Relaxed structures: Fm-3m Ar(100) on R-3m B6O(01-12)

2 cells of Ar(100) on 1 of B6O(01-12), with [010] along [01-1-1]; the film is strained by +3.8% and −0.9% in the plane and −1.7% along its normal. The learned potential PET-MAD placed the film on the substrate, for up to three pairs of terminations. DFT then relaxed up to 6 Å on each side of the interface, with the rest of the substrate held and the rest of the film rigid, and the same atoms of each slab alone.

The interface (Ar14B60O10), relaxed in r2SCAN+rVV10:
84
Lattice="5.1304 0 0 0 5.3727 0 0 0 50.4" pbc="T T F"
B 0.871 2.69 6.942
B 2.248 1.88 7.204
B 2.247 3.498 7.209
O 0.12 0.002 7.515
B 0.741 1.202 7.868
B 0.742 4.173 7.869
B 3.31 2.689 8.304
B 4.955 2.688 8.335
B 2.32 1.252 8.804
B 2.316 4.124 8.808
O 2.938 0 9.26
B 0.782 1.81 9.57
B 0.781 3.564 9.572
B 2.293 2.687 9.82
B 3.664 0 10.552
B 0.052 0.896 10.782
B 0.05 4.478 10.783
O 2.999 2.687 11.135
B 3.636 1.412 11.575
B 3.636 3.961 11.575
B 0.977 0 12.013
B 2.665 0 12.045
B 0.006 1.412 12.483
B 0.006 3.961 12.483
O 0.632 2.686 12.932
B 3.597 0.89 13.273
B 3.597 4.483 13.273
B 5.115 0 13.523
B 1.341 2.686 14.241
B 2.858 1.796 14.491
B 2.858 3.576 14.491
O 0.693 0 14.832
B 1.319 1.275 15.281
B 1.319 4.098 15.281
B 3.791 2.686 15.719
B 0.348 2.686 15.751
B 2.819 1.275 16.189
B 2.819 4.098 16.189
O 3.445 0 16.638
B 1.28 1.796 16.979
B 1.28 3.576 16.979
B 2.797 2.686 17.229
B 4.154 0 17.947
B 0.541 0.89 18.197
B 0.541 4.483 18.197
O 3.507 2.686 18.538
B 4.132 1.412 18.987
B 4.132 3.961 18.987
B 1.473 0 19.425
B 3.161 0 19.457
B 0.502 1.412 19.895
B 0.502 3.961 19.895
O 1.131 2.686 20.348
B 4.093 0.891 20.687
B 4.093 4.481 20.687
B 0.479 0 20.928
B 1.847 2.686 21.656
B 3.364 1.806 21.912
B 3.365 3.566 21.912
O 1.198 0 22.225
B 1.825 1.25 22.679
B 1.825 4.122 22.68
B 4.321 2.686 23.13
B 0.842 2.686 23.156
B 3.397 1.2 23.617
B 3.397 4.173 23.617
O 3.998 0 23.997
B 1.904 1.888 24.271
B 1.904 3.484 24.271
B 3.26 2.686 24.52
Ar 3.132 5.352 27.436
Ar 0.482 2.66 27.699
Ar 0.558 5.319 30.239
Ar 3.106 2.627 30.273
Ar 0.557 2.617 32.853
Ar 3.123 5.303 32.853
Ar 3.123 2.617 35.398
Ar 0.557 5.303 35.398
Ar 0.557 2.617 37.943
Ar 3.123 5.303 37.943
Ar 3.115 2.606 40.623
Ar 0.55 5.292 40.623
Ar 0.546 2.591 43.33
Ar 3.111 5.278 43.33

The strained slab of Fm-3m Ar(100) alone (Ar14), relaxed in r2SCAN+rVV10:
14
Lattice="5.1304 0 0 0 5.3727 0 0 0 30.24" pbc="T T F"
Ar 0.553 2.576 7.187
Ar 3.119 5.263 7.187
Ar 3.123 2.59 9.895
Ar 0.558 5.277 9.895
Ar 0.565 2.601 12.577
Ar 3.13 5.287 12.577
Ar 3.13 2.601 15.121
Ar 0.565 5.287 15.121
Ar 0.565 2.601 17.666
Ar 3.13 5.287 17.666
Ar 3.123 2.589 20.347
Ar 0.558 5.276 20.347
Ar 0.554 2.575 23.054
Ar 3.119 5.261 23.054
